Relaxed structures from a DFT study of the reaction Si-O + NH3 → Si-NH2 + H-O of one molecule with one Si-O bond in amorphous Al2SiO5

They can include metastable forms, forms that only their symmetry keeps from distorting, and reference structures, such as a clean host or a free molecule. Many lattices were held, and may come from another functional. Learned potentials proposed many of the starting structures, and made any amorphous part.

A cell of the film with the gas or its products, at a minimum along the reaction's path (28 Al, 3 H, 1 N, 70 O and 14 Si atoms), relaxed in r2SCAN+rVV10:
116
Lattice="10.8917 -0.079 0.1171 -0.082 11.3773 -0.0126 0.1169 -0.006 10.499" pbc="T T T"
Si 8.044 9.717 0.217
O 0.793 11.33 0.167
O 2.017 5.928 0.337
O 6.213 6.321 0.42
O 1.516 8.796 0.533
Al 10.69 7.91 0.586
O 8.508 8.092 0.611
O 10.759 2.445 0.747
O 5.254 0.687 0.885
Al 3.79 2.056 0.942
Si 0.849 10.191 1.249
O 3.938 7.603 1.268
O 2.087 2.154 1.366
O 8.564 3.966 1.364
O 10.262 9.447 1.449
O 7.235 10.457 1.45
Al 2.934 6.184 1.742
O 7.493 1.747 1.801
Si 6.542 0.46 1.86
Al 5.398 6.81 1.93
Si 0.743 2.784 1.993
O 4.396 5.215 1.975
O 10.42 6.851 1.988
O 0.877 4.328 2.421
Al 8.74 7.584 2.426
Si 7.711 3.212 2.526
H 8.756 5.211 2.494
O 6.784 7.735 2.623
O 1.737 10.355 2.577
O 4.242 2.377 2.678
O 6.388 4.059 2.871
Al 0.517 5.932 2.961
O 0.117 1.822 3.095
N 8.456 5.856 3.246
O 2.143 6.654 3.222
O 6.021 0.371 3.411
Al 4.699 3.971 3.404
H 7.541 5.515 3.536
O 9.005 8.646 3.778
O 8.561 3.031 3.88
O 4.9 6.946 3.903
H 9.095 5.69 4.035
Al 4.454 1.319 4.11
Al 9.627 1.731 4.191
Si 6.226 7.837 4.175
Al 2.17 10.081 4.208
O 8.6 0.338 4.531
O 5.871 9.388 4.487
O 3.478 4.835 4.635
O 3.567 11.183 4.59
O 10.74 5.816 4.66
Al 6.981 10.854 4.667
Al 3.21 6.754 4.789
O 2.401 2.169 4.903
O 5.108 2.773 4.972
O 3.17 8.749 5.02
O 0.765 10.274 5.24
O 7.318 7.394 5.295
Si 8.673 8.374 5.315
Al 4.526 10.008 5.566
O 10.52 1.356 5.723
Al 2.783 3.685 5.775
Si 0.082 6.653 5.929
O 8.151 9.796 5.923
O 5.916 0.017 5.953
Si 1.2 1.765 5.954
O 1.668 7.009 6.062
Al 9.293 11.233 6.121
O 9.918 7.823 6.169
Al 5.444 3.478 6.534
O 1.167 3.3 6.621
O 4.032 6.785 6.578
O 6.012 5.095 6.759
Si 0.953 10.526 6.848
O 1.794 0.614 6.924
Al 2.895 8.179 7.089
O 3.81 3.504 7.215
O 10.473 5.568 7.203
O 4.457 9.299 7.176
Al 6.626 0.625 7.412
O 8.357 0.656 7.369
O 10.325 10.708 7.502
O 6.379 2.388 7.632
O 8.439 3.997 7.578
Si 5.162 6.179 7.59
O 1.764 9.411 7.588
Si 9.329 5.207 8.256
O 5.961 7.416 8.336
Al 0.7 3.494 8.372
O 1.858 5.111 8.38
Si 7.53 3.122 8.598
Al 5.56 9.241 8.582
O 5.8 11.123 8.671
Al 9.574 0.58 8.754
O 10.944 1.693 8.824
O 8.464 6.377 8.847
Al 3.36 3.996 8.924
O 4.564 5.391 8.939
O 2.818 7.507 8.907
O 2.039 2.97 9.339
O 10.194 4.285 9.353
Si 1.657 6.382 9.353
O 8.46 2.092 9.482
O 0.221 7.091 9.49
O 6.881 4.044 9.691
Al 7.293 7.246 9.733
O 7.034 9.042 9.67
O 4.354 9.566 9.913
O 9.006 10.752 9.898
Al 4.574 11.3 9.922
O 3.331 0.958 10.039
Al 1.48 1.508 10.144
O 4.359 3.451 10.423
Al 5.51 4.787 10.423
Al 3.217 8.39 10.431
Al 9.476 3.142 10.568

A cell of the film with the gas or its products, at a minimum along the reaction's path (28 Al, 3 H, 1 N, 70 O and 14 Si atoms), relaxed in r2SCAN+rVV10:
116
Lattice="10.8917 -0.079 0.1171 -0.082 11.3773 -0.0126 0.1169 -0.006 10.499" pbc="T T T"
Al 3.179 8.262 0.041
Al 9.194 3.245 0.101
O 6.113 6.275 0.326
O 1.878 6.568 0.359
O 0.501 0.129 0.506
O 8.217 8.216 0.518
O 1.698 9.067 0.548
O 5.107 0.691 0.725
O 10.758 2.826 0.729
Al 0.399 7.696 0.652
Al 3.673 2.007 0.883
O 7.077 10.504 1.227
Si 0.758 10.211 1.312
O 2 2.209 1.414
O 4.023 7.529 1.405
O 10.341 9.124 1.431
O 8.527 4.026 1.519
Si 6.423 0.51 1.648
O 7.263 1.872 1.637
O 4.296 5.094 1.844
Al 2.81 6.09 1.763
Al 5.476 6.613 1.948
Si 0.76 3.066 1.974
Al 9.026 8.017 2.117
O 10.431 6.808 2.178
O 1.254 4.601 2.336
Si 7.546 3.246 2.545
O 4.245 2.282 2.61
O 7.086 7.296 2.602
O 1.468 10.381 2.741
O 6.309 4.202 2.904
H 9.383 4.697 3.102
O 6.025 0.287 3.238
O 10.781 2.303 3.234
Al 0.547 5.947 3.314
O 2.177 6.807 3.255
Al 4.633 3.889 3.378
O 8.825 8.857 3.638
O 8.193 2.734 3.93
O 5.102 6.889 3.898
Al 4.575 1.214 4.008
N 9.751 5.059 3.997
Si 6.542 7.639 4.1
Al 9.512 1.653 4.163
Al 2.109 10.069 4.282
H 9.015 5.666 4.371
O 6.081 9.211 4.397
Al 7.016 10.783 4.404
O 8.683 0.109 4.503
O 3.603 4.855 4.534
O 3.607 11.114 4.517
H 9.786 4.272 4.642
Al 3.436 6.733 4.645
O 2.039 2.576 4.827
O 5.075 2.644 4.92
O 3.095 8.668 5.036
Si 8.956 8.288 5.139
O 1.231 5.619 5.225
O 7.667 7.212 5.207
O 10.393 7.497 5.277
Al 4.635 9.894 5.4
O 0.793 10.305 5.407
O 10.431 1.347 5.677
Al 2.367 4.125 5.667
O 5.944 11.262 5.759
Si 1.035 2.003 5.954
O 8.664 9.477 6.143
Si 0.301 6.578 6.176
Al 9.381 11.106 6.167
Al 5.181 3.469 6.451
O 3.809 6.742 6.53
O 0.826 3.43 6.75
O 5.825 5.069 6.724
O 1.791 0.899 6.858
O 10.091 5.632 7.025
O 4.566 9.227 6.998
Si 1.081 10.77 6.956
O 3.522 3.673 7.06
Al 2.926 8.354 7.121
O 1.286 7.345 7.187
O 8.3 0.547 7.329
Al 6.553 0.589 7.289
O 8.231 3.956 7.516
O 6.206 2.351 7.56
Si 4.981 6.149 7.567
O 10.446 10.856 7.624
O 2.119 9.832 7.67
Si 9.082 5.182 8.183
O 5.792 7.372 8.301
Al 0.551 3.509 8.516
O 1.7 5.154 8.549
Al 5.483 9.231 8.488
O 5.571 11.158 8.515
Si 7.346 3.079 8.559
Al 9.484 0.624 8.754
Al 3.207 3.994 8.844
O 8.293 6.379 8.787
O 4.402 5.364 8.921
Si 1.519 6.725 8.919
O 2.919 7.635 8.872
O 10.822 1.722 8.989
O 1.97 2.908 9.309
O 9.983 4.337 9.297
O 7.035 9.097 9.325
O 8.347 2.107 9.45
O 0.13 7.312 9.483
O 6.75 3.992 9.694
Al 7.17 7.274 9.69
Al 4.366 11.232 9.814
O 4.395 9.484 9.912
O 8.981 10.799 9.902
O 3.064 0.8 10.119
Al 1.31 1.526 10.224
O 4.239 3.366 10.316
Al 5.353 4.751 10.393
Si 7.998 9.748 10.489

A cell of the film after the reaction (28 Al, 3 H, 1 N, 70 O and 14 Si atoms), relaxed in r2SCAN+rVV10:
116
Lattice="10.8917 -0.079 0.1171 -0.082 11.3773 -0.0126 0.1169 -0.006 10.499" pbc="T T T"
O 0.853 11.327 0.113
Si 8.149 9.719 0.297
O 1.964 5.946 0.391
O 6.161 6.347 0.453
O 0.026 2.479 0.604
Al 10.605 7.888 0.597
O 1.471 8.774 0.566
O 8.507 8.026 0.653
O 5.524 0.865 0.854
Al 3.924 2.091 1.034
O 8.803 3.933 1.162
H 9.251 4.796 1.154
Si 0.815 10.194 1.213
O 3.901 7.636 1.309
O 10.196 9.495 1.348
O 2.187 2.22 1.453
O 7.436 10.607 1.495
Al 2.889 6.227 1.779
Si 6.808 0.677 1.869
O 7.741 1.973 1.933
O 10.364 6.732 1.939
Si 0.778 2.777 2.033
O 4.338 5.229 1.976
Al 5.353 6.808 1.965
Al 8.642 7.282 2.428
O 0.824 4.313 2.477
Si 7.895 3.641 2.622
O 1.653 10.368 2.573
O 4.298 2.35 2.749
O 6.336 4.059 2.732
O 6.77 7.666 2.668
O 0.1 1.764 3.049
Al 0.477 5.924 3.001
N 8.324 5.51 3.137
O 2.093 6.663 3.264
O 6.14 0.421 3.368
Al 4.718 3.97 3.424
O 9.064 8.373 3.73
H 9.11 5.37 3.788
H 7.566 5.588 3.817
O 4.85 6.962 3.931
O 8.664 3.163 3.969
Al 4.662 1.281 4.13
Al 9.598 1.755 4.132
Si 6.192 7.827 4.208
Al 2.165 10.14 4.193
O 8.606 0.346 4.457
O 5.852 9.392 4.47
O 3.474 4.841 4.644
Al 7.001 10.84 4.621
O 3.601 11.21 4.553
O 10.682 5.833 4.685
Al 3.171 6.759 4.825
O 2.317 2.206 4.89
O 5.168 2.806 4.987
O 3.133 8.782 5.043
O 0.774 10.348 5.24
O 7.283 7.387 5.325
Si 8.688 8.306 5.274
Al 4.51 10.01 5.564
O 10.474 1.387 5.689
Al 2.741 3.693 5.762
O 8.188 9.781 5.774
O 5.896 0.054 5.888
Si 1.136 1.816 5.941
Si 0.036 6.638 5.967
Al 9.297 11.242 6.033
O 1.631 6.996 6.106
O 9.898 7.83 6.219
O 1.111 3.35 6.614
Al 5.425 3.525 6.554
O 4.006 6.812 6.611
O 5.994 5.136 6.803
Si 0.94 10.582 6.852
O 1.705 0.702 6.978
Al 2.872 8.211 7.113
O 3.778 3.538 7.196
O 10.403 5.55 7.233
O 4.461 9.321 7.192
O 8.298 0.622 7.269
Al 6.579 0.656 7.374
O 10.292 10.741 7.457
Si 5.128 6.205 7.64
O 1.758 9.469 7.59
O 6.295 2.402 7.669
O 8.367 3.969 7.723
Si 9.288 5.191 8.33
Al 0.669 3.503 8.36
O 5.936 7.444 8.389
O 1.832 5.063 8.488
Al 5.564 9.261 8.623
Al 9.46 0.525 8.656
Si 7.403 3.113 8.71
O 5.819 11.124 8.653
O 10.558 1.896 8.82
Al 3.318 3.952 8.921
O 8.424 6.363 8.924
O 2.785 7.527 8.94
O 4.508 5.4 8.964
O 2.038 2.762 9.17
O 10.208 4.309 9.404
Si 1.632 6.389 9.4
O 8.223 1.967 9.541
O 0.193 7.097 9.492
O 6.764 4.037 9.799
Al 7.268 7.274 9.793
O 7.025 9.069 9.793
O 9.038 10.686 9.819
O 4.367 9.606 9.968
Al 4.747 11.325 10.034
O 3.465 0.927 10.244
Al 1.706 1.5 10.338
Al 9.645 2.807 10.3
O 4.256 3.483 10.449
Al 5.41 4.825 10.496
Al 3.197 8.435 10.459

A cell of the film with the gas or its products, at a minimum along the reaction's path (28 Al, 3 H, 1 N, 70 O and 14 Si atoms), relaxed in r2SCAN+rVV10:
116
Lattice="10.8917 -0.079 0.1171 -0.082 11.3773 -0.0126 0.1169 -0.006 10.499" pbc="T T T"
Al 9.447 3.291 0.226
Si 7.993 9.828 0.152
O 0.801 -0.001 0.418
O 6.299 6.31 0.447
O 1.992 6.383 0.368
Al 0.366 7.679 0.54
O 1.787 8.89 0.466
O 8.35 8.273 0.654
O 5.26 0.725 0.94
Al 3.877 2.043 1.024
O 10.852 2.604 0.973
Si 0.987 10.086 1.272
O 4.088 7.457 1.389
O 7.264 10.638 1.409
O 2.173 2.141 1.497
O 8.658 4.176 1.47
O 10.508 9.084 1.492
Al 2.934 6.017 1.834
Si 6.556 0.625 1.93
H 10.603 0.582 1.933
O 7.399 1.99 1.876
O 4.448 5.103 1.987
O 10.426 6.686 1.988
Si 0.992 3.078 2.08
Al 5.577 6.636 2.054
O 1.468 4.657 2.163
Al 9.092 7.937 2.258
H 9.144 0.034 2.38
Si 7.805 3.455 2.64
O 7.122 7.451 2.745
O 1.765 10.284 2.655
N 10.021 0.392 2.757
O 4.364 2.398 2.752
O 6.513 4.347 3.029
Al 0.596 5.955 3.059
H 10.351 10.973 3.244
O 2.216 6.753 3.295
O 6.091 0.384 3.474
O 0.388 2.732 3.499
Al 4.842 3.985 3.483
O 9.226 8.656 3.82
O 8.646 3.086 3.934
O 5.085 6.896 3.954
Al 9.788 1.8 4.123
Al 4.434 1.358 4.224
Si 6.465 7.733 4.226
Al 2.294 10 4.261
O 6.065 9.318 4.486
O 3.683 11.114 4.593
O 3.558 4.827 4.669
O 10.761 5.791 4.697
Al 7.068 10.896 4.725
O 8.545 0.567 4.788
Al 3.341 6.74 4.814
O 2.659 2.095 5
O 5.235 2.795 5.032
O 3.304 8.693 5.06
O 0.89 10.223 5.271
O 7.545 7.377 5.384
Si 8.861 8.387 5.364
Al 4.682 9.95 5.548
O 10.706 1.266 5.659
Al 2.933 3.667 5.84
O 8.328 9.823 5.918
O 6 -0.046 6.032
Si 1.356 1.715 5.964
Si 0.182 6.617 5.96
O 1.779 6.948 6.098
Al 9.428 -0.051 6.232
O 10.102 7.846 6.224
Al 5.607 3.48 6.595
O 4.155 6.757 6.598
O 1.318 3.233 6.676
O 6.134 5.097 6.853
Si 1.038 10.495 6.88
O 1.91 0.572 6.963
Al 3.016 8.183 7.065
O 4.549 9.288 7.174
O 3.955 3.464 7.275
O 10.584 5.551 7.26
Al 6.691 0.619 7.484
O 8.431 0.633 7.553
O 1.849 9.369 7.605
O 10.429 10.746 7.555
O 6.522 2.388 7.698
O 8.566 4 7.679
Si 5.252 6.171 7.658
Si 9.444 5.231 8.337
Al 0.816 3.466 8.447
O 2.008 5.073 8.444
O 6.019 7.413 8.413
Al 5.611 9.256 8.578
Si 7.667 3.111 8.691
O 5.768 11.172 8.719
Al 9.693 0.601 8.87
O 0.205 1.747 8.86
O 8.572 6.389 8.949
O 3.017 7.505 8.856
Al 3.497 3.927 8.968
O 4.643 5.363 9.004
Si 1.799 6.45 9.225
O 10.338 4.311 9.432
O 0.358 7.154 9.364
O 2.135 2.984 9.478
O 7.157 9.15 9.487
O 8.635 2.142 9.613
O 6.975 4.014 9.771
Al 7.381 7.3 9.798
O 4.502 9.493 9.999
Al 4.588 11.247 10.01
O 9.171 10.806 10.052
O 3.311 0.871 10.163
Al 1.554 1.494 10.265
O 4.467 3.393 10.456
Al 5.605 4.769 10.476
Al 3.452 8.212 10.505

A cell of the film after the reaction (28 Al, 3 H, 1 N, 70 O and 14 Si atoms), relaxed in r2SCAN+rVV10:
116
Lattice="10.8917 -0.079 0.1171 -0.082 11.3773 -0.0126 0.1169 -0.006 10.499" pbc="T T T"
Al 3.222 8.365 0.128
Si 8.025 9.845 0.126
Al 9.434 3.286 0.231
O 0.644 11.312 0.259
O 1.991 6.453 0.44
O 6.299 6.353 0.461
Al 0.373 7.804 0.625
O 8.318 8.286 0.648
O 1.696 9.025 0.69
O 5.212 0.729 0.954
Al 3.862 2.047 1.04
O 10.834 2.576 0.972
O 7.257 10.659 1.329
O 4.073 7.527 1.434
O 2.143 2.091 1.461
O 8.656 4.167 1.482
O 10.377 9.132 1.543
Si 0.724 10.319 1.644
O 7.373 1.982 1.773
Si 6.547 0.619 1.901
Al 2.963 6.059 1.864
H 9.705 0.141 2.013
O 4.508 5.144 1.99
Al 5.566 6.73 2.046
O 10.431 6.738 2.04
Si 0.991 3.057 2.07
O 1.465 4.639 2.152
Al 9.045 7.944 2.288
Si 7.838 3.369 2.633
N 10.436 0.005 2.725
O 1.905 10.387 2.726
O 4.323 2.424 2.776
O 7.121 7.468 2.767
O 6.568 4.245 3.116
Al 0.602 5.946 3.064
O 2.226 6.734 3.334
H 9.926 10.656 3.302
O 6.112 0.382 3.451
O 0.461 2.679 3.501
Al 4.873 3.994 3.509
O 8.748 2.832 3.813
O 9.187 8.638 3.872
Al 9.952 1.569 3.981
O 5.083 6.904 3.977
Al 4.387 1.389 4.258
Si 6.466 7.723 4.26
Al 2.324 10.031 4.337
O 6.074 9.31 4.505
O 8.669 0.367 4.638
O 3.583 4.841 4.693
O 10.796 5.747 4.72
Al 7.078 10.877 4.683
O 3.709 11.14 4.68
Al 3.338 6.758 4.856
O 2.661 2.108 5.032
O 5.22 2.795 5.072
O 3.321 8.706 5.105
O 0.891 10.207 5.317
O 7.527 7.343 5.422
Si 8.842 8.359 5.42
O 10.72 1.233 5.649
Al 4.712 9.958 5.588
Al 2.922 3.691 5.853
O 6.048 -0.044 6.017
Si 1.344 1.732 5.98
Si 0.195 6.591 5.978
O 8.317 9.776 6.013
O 1.782 6.955 6.126
O 10.097 7.803 6.248
Al 9.362 11.272 6.182
Al 5.575 3.508 6.624
O 1.301 3.26 6.68
O 4.143 6.781 6.657
O 6.117 5.116 6.905
Si 1.035 10.519 6.916
O 1.899 0.599 6.994
Al 3.016 8.21 7.128
O 4.553 9.316 7.215
O 3.925 3.514 7.305
O 10.598 5.532 7.293
Al 6.678 0.64 7.475
O 8.422 0.672 7.465
O 10.417 10.773 7.575
O 6.492 2.408 7.717
O 8.529 4.032 7.701
Si 5.242 6.195 7.713
O 1.848 9.404 7.653
Al 0.799 3.538 8.441
Si 9.428 5.249 8.352
O 1.987 5.144 8.512
O 6.018 7.441 8.452
Al 5.608 9.277 8.62
Si 7.619 3.15 8.708
O 5.761 11.21 8.729
Al 9.636 0.687 8.786
O 0.178 1.78 8.858
O 8.567 6.421 8.945
O 2.991 7.586 8.941
Al 3.474 3.982 9.001
O 4.629 5.399 9.059
Si 1.782 6.523 9.307
O 7.219 9.207 9.423
O 2.11 3.023 9.465
O 10.309 4.325 9.452
O 0.342 7.225 9.454
O 8.604 2.15 9.586
O 6.938 4.028 9.813
Al 7.383 7.329 9.799
O 4.503 9.526 10.041
O 9.256 10.839 10.039
Al 4.559 11.276 10.005
O 3.265 0.876 10.143
Al 1.539 1.544 10.237
O 4.429 3.419 10.491
Al 5.58 4.799 10.545
H 10.736 11.003 10.518

A cell of the film with the gas or its products, at a minimum along the reaction's path (28 Al, 3 H, 1 N, 70 O and 14 Si atoms), relaxed in r2SCAN+rVV10:
116
Lattice="11.0831 -0.0884 0.2983 -0.0924 10.9986 0.2826 0.3009 0.2823 11.0026" pbc="T T T"
O 2.918 7.331 0.809
Si 1.621 8.296 0.799
Si 4.17 6.275 0.857
O 0.124 1.536 1.221
O 0.28 7.546 1.22
O 4.632 10.931 1.232
Al 6.735 7.661 1.346
O 3.678 4.871 1.435
O 8.87 10.651 1.517
Al 9.535 1.294 1.571
Al 1.702 2.013 1.565
O 9.412 4.763 1.838
O 5.338 6.844 1.81
O 1.858 9.55 1.777
Al 9.839 6.684 1.939
O 7.003 3.144 1.982
O 8.395 7.761 1.953
O 6.536 9.293 2.178
O 1.841 3.553 2.543
O 4.297 2.595 2.65
Al 8.302 9.414 2.562
Si 5.369 10.388 2.564
Si 3.468 3.97 2.721
Al 8.403 3.782 2.934
O 6.224 0.555 3.061
O 2.111 0.874 3.062
O 9.11 2.084 3.143
Al 5.928 2.266 3.09
Al 2.525 10.134 3.229
O 4.194 9.691 3.399
O 9.831 6.537 3.692
Al 0.825 4.18 3.924
O 7.652 5.004 3.927
O 3.716 4.656 4.118
O 8.866 9.757 4.136
O 1.28 5.81 4.199
Al 0.089 7.013 4.43
O 0.157 8.75 4.419
O 0.745 2.465 4.55
O 10.069 4.016 4.489
Si 1.453 0.86 4.634
Al 10.039 2.172 4.676
O 6.534 2.791 4.683
O 10.901 0.252 4.838
Al 9.04 5.501 5.012
H 4.454 9.713 5.018
O 2.136 10.159 5.011
O 5.545 6.326 5.136
Si 10.14 9.742 5.077
Al 6.475 4.728 5.269
Al 3.852 5.588 5.563
O 3.614 7.523 5.767
O 7.035 8.291 5.798
Al 7.162 1.7 5.923
H 5.673 10.283 5.93
N 4.903 9.589 5.955
O 8.955 1.972 6.074
O 10.129 6.469 6.102
Si 5.418 7.717 6.051
O 7.127 10.959 6.131
O 1.941 1.126 6.192
Al 2.417 8.781 6.198
O 5.117 4.284 6.422
O 7.882 5.046 6.352
O 2.594 5.068 6.648
Si 7.703 9.528 6.572
O 9.404 9.609 6.605
H 4.285 9.904 6.711
O 1.027 8.034 6.948
O 6.458 2.217 7.414
Si 1.173 1.165 7.604
O 5.481 7.264 7.6
Al 10.545 6.932 7.722
Al 9.331 2.179 7.783
Si 5.557 3.528 7.824
O 2.756 9.627 7.815
O 11.151 2.3 7.972
Al 8.036 5.105 8.138
Si 2.091 5.447 8.086
O 0.434 5.637 8.061
O 0.298 10.723 8.121
O 7.633 9.381 8.204
O 9.3 3.823 8.338
Al 1.115 9.061 8.49
O 8.892 6.595 8.57
Al 9.611 10.057 8.588
O 9.049 0.723 8.683
O 4.234 3.134 8.683
O 6.492 4.525 8.653
O 2.159 1.431 8.83
O 2.845 6.665 8.788
O 10.495 8.341 8.905
Al 11.034 3.903 8.962
O 1.89 4.007 8.98
Al 4.534 7.115 9.023
Al 3.476 9.973 9.409
O 4.41 0.441 9.468
Si 2.904 2.749 9.494
O 4.842 8.866 9.529
Al 6.571 9.247 9.619
Al 9.042 7.803 9.98
O 1.946 9.226 10.181
O 9.166 9.652 10.281
O 5.023 6.256 10.396
Al 8.655 0.274 10.486
Si 5.546 0.805 10.531
O 6.781 10.83 10.467
O 6.066 2.297 10.63
O 10.738 4.112 10.637
O 7.304 7.981 10.595
O 8.106 4.693 10.715
O 8.77 1.996 11.143
O 2.913 2.55 11.077
O 9.825 6.665 11.085
Al 7.415 3.179 11.222
Si 9.589 5.044 11.196

A cell of the film with the gas or its products, at a minimum along the reaction's path (28 Al, 3 H, 1 N, 70 O and 14 Si atoms), relaxed in r2SCAN+rVV10:
116
Lattice="11.0831 -0.0884 0.2983 -0.0924 10.9986 0.2826 0.3009 0.2823 11.0026" pbc="T T T"
O 2.763 7.152 0.883
Si 1.626 8.298 0.883
O 0.15 1.406 1.056
Si 4.104 6.256 1.069
O 0.217 7.708 1.326
O 4.703 10.941 1.335
Al 6.745 7.687 1.366
Al 9.563 1.241 1.506
Al 1.693 1.885 1.496
O 8.918 10.588 1.458
O 9.516 4.766 1.816
O 5.252 7.084 1.816
O 7.122 3.229 1.924
O 2.075 9.485 1.871
Al 9.86 6.683 1.96
O 8.402 7.719 1.954
O 3.823 5.051 2.086
O 6.598 9.305 2.225
O 1.812 3.452 2.415
Al 8.361 9.384 2.546
O 4.399 2.524 2.556
Si 5.501 10.444 2.664
Si 3.404 3.741 2.846
O 6.481 0.636 2.979
Al 6.061 2.308 2.969
Al 8.535 3.798 2.955
O 2.087 0.851 3.057
O 9.179 2.055 3.058
Al 2.685 10.166 3.313
O 4.361 9.943 3.648
O 9.852 6.524 3.719
Al 0.818 4.081 3.871
O 7.686 5.022 3.928
O 1.282 5.713 4.137
O 8.847 9.664 4.146
Al 0.15 6.969 4.43
O 0.655 2.393 4.481
O 3.288 3.874 4.45
O 10.005 3.964 4.452
O 0.141 8.703 4.516
Si 1.389 0.811 4.63
O 6.59 2.812 4.597
Al 9.947 2.077 4.684
O 10.842 0.174 4.895
Al 9.072 5.499 5.032
O 2.122 10.2 5.041
H 4.711 0.284 5.081
Si 10.083 9.66 5.136
O 5.275 5.947 5.216
Al 6.583 4.555 5.263
H 4.228 1.828 5.439
N 4.836 1.063 5.743
Al 3.932 4.815 5.724
Al 6.833 1.464 5.802
O 6.79 8.1 5.879
O 4.038 8.184 5.871
O 8.76 1.819 5.955
O 10.212 6.395 6.123
O 6.953 10.74 6.078
O 1.886 1.153 6.177
Si 5.354 7.322 6.183
Al 2.571 8.975 6.306
O 7.86 5.091 6.377
O 5.25 3.871 6.481
H 4.44 0.736 6.63
Si 7.51 9.372 6.596
O 9.261 9.478 6.629
O 2.74 5.215 6.818
O 1.206 8.026 6.981
O 6.829 2.156 7.532
Si 1.115 1.164 7.598
Al 8.77 2.117 7.701
O 5.381 6.825 7.716
Al 10.652 6.895 7.725
O 2.775 9.744 7.919
O 11.104 2.264 7.95
Si 5.71 3.331 7.973
O 0.45 5.528 8.052
O 0.281 10.688 8.094
Al 8.039 5.108 8.179
Si 2.097 5.415 8.244
O 7.458 9.236 8.209
O 9.187 3.731 8.28
Al 1.158 9.065 8.525
Al 9.62 10.024 8.516
O 8.99 0.648 8.633
O 8.943 6.566 8.566
O 4.334 2.884 8.68
O 6.516 4.458 8.736
O 2.16 1.366 8.805
Al 10.908 3.779 8.863
O 10.561 8.293 8.885
O 2.012 3.94 9.019
O 2.768 6.641 9.007
Al 4.501 6.927 9.213
Si 2.944 2.635 9.489
Al 3.515 9.887 9.496
O 4.468 0.338 9.554
O 4.833 8.697 9.606
Al 6.548 9.159 9.685
Al 9.082 7.764 9.967
O 9.155 9.589 10.201
O 1.97 9.212 10.266
Al 8.676 0.214 10.441
O 6.798 10.741 10.528
Si 5.596 0.751 10.612
O 6.149 2.246 10.62
O 10.768 4.075 10.558
O 4.885 6.026 10.628
O 7.328 7.888 10.62
O 8.192 4.704 10.673
O 8.802 1.948 11.088
O 3.002 2.437 11.073
O 9.925 6.665 11.076
Al 7.501 3.181 11.179
Si 9.68 5.045 11.171

A cell of the film after the reaction (28 Al, 3 H, 1 N, 70 O and 14 Si atoms), relaxed in r2SCAN+rVV10:
116
Lattice="11.0831 -0.0884 0.2983 -0.0924 10.9986 0.2826 0.3009 0.2823 11.0026" pbc="T T T"
Si 1.694 8.342 0.828
Si 4.234 6.306 0.925
O 3.032 7.419 0.891
O 0.105 1.576 1.165
O 0.387 7.541 1.273
O 4.613 10.884 1.299
O 3.645 4.901 1.399
Al 6.796 7.621 1.424
Al 1.68 2.039 1.503
O 8.873 10.669 1.537
Al 9.522 1.325 1.578
O 1.897 9.597 1.817
O 9.496 4.775 1.864
O 5.4 6.801 1.931
O 7.028 3.22 2.009
Al 9.926 6.709 1.976
O 8.458 7.763 2.048
O 6.551 9.258 2.238
O 1.82 3.59 2.496
O 4.317 2.582 2.582
Si 3.472 3.938 2.646
Al 8.314 9.441 2.597
Si 5.402 10.372 2.616
O 6.288 0.574 3.011
O 2.097 0.967 3.022
Al 8.427 3.84 2.991
O 9.109 2.106 3.14
Al 5.957 2.278 3.061
Al 2.571 10.257 3.233
O 4.224 9.71 3.49
O 10.001 6.499 3.729
Al 0.717 4.147 3.839
O 3.793 4.636 4.035
O 7.61 5.077 3.965
H 3.471 8.039 4.117
O 8.806 9.807 4.19
O 1.351 5.683 4.378
O 0.696 2.503 4.5
O 9.982 4.028 4.487
Al 0.203 7.058 4.528
O 0.095 8.797 4.503
Si 1.436 0.919 4.619
Al 9.998 2.135 4.691
O 6.554 2.768 4.66
O 10.873 0.303 4.808
O 2.827 7.676 4.763
Al 9.023 5.575 5.047
Al 3.173 5.878 5.045
O 2.119 10.322 4.994
Si 10.092 9.804 5.122
O 5.265 6.359 5.216
H 4.719 9.374 5.204
Al 6.348 4.742 5.294
Al 7.129 1.67 5.906
O 7.127 8.262 5.891
O 8.923 1.895 6.056
O 10.183 6.487 6.143
N 4.567 8.935 6.133
O 1.873 1.242 6.18
Si 5.688 7.527 6.244
Al 2.575 8.985 6.178
O 6.86 10.932 6.17
O 7.786 5.259 6.361
O 5.3 4.006 6.503
O 2.822 5.403 6.65
Si 7.628 9.616 6.634
O 9.332 9.751 6.649
H 4.886 9.643 6.8
O 1.196 8.088 6.949
Si 1.124 1.255 7.604
O 6.919 2.262 7.585
Al 8.982 2.252 7.816
O 5.68 7.039 7.753
Al 10.631 6.976 7.751
Si 5.744 3.466 7.932
O 2.744 9.798 7.856
O 11.072 2.343 7.99
O 0.531 5.662 8.017
Al 8.03 5.224 8.145
Si 2.198 5.521 8.088
O 0.292 10.786 8.121
O 9.279 3.926 8.271
O 7.576 9.423 8.252
Al 1.166 9.15 8.472
O 8.953 6.662 8.606
Al 9.639 10.136 8.598
O 9.034 0.76 8.734
O 4.407 2.995 8.738
O 2.174 1.475 8.796
O 6.581 4.518 8.793
Al 11.017 3.933 8.871
O 2.045 4.034 8.863
O 2.916 6.694 8.906
O 10.563 8.395 8.889
Al 4.609 7.095 9.103
Si 2.983 2.751 9.45
Al 3.51 10.004 9.418
O 4.438 0.448 9.55
O 4.88 8.873 9.479
Al 6.598 9.265 9.703
Al 9.107 7.85 10.01
O 1.999 9.245 10.215
O 9.201 9.68 10.284
Al 8.669 0.303 10.507
O 5.152 6.314 10.493
Si 5.556 0.809 10.628
O 10.809 4.193 10.565
O 6.795 10.837 10.561
O 7.362 8.009 10.676
O 6.086 2.294 10.758
O 8.176 4.743 10.779
O 2.924 2.591 11.045
O 9.894 6.716 11.128
O 8.777 2.032 11.158
Si 9.671 5.082 11.213
Al 7.442 3.239 11.252
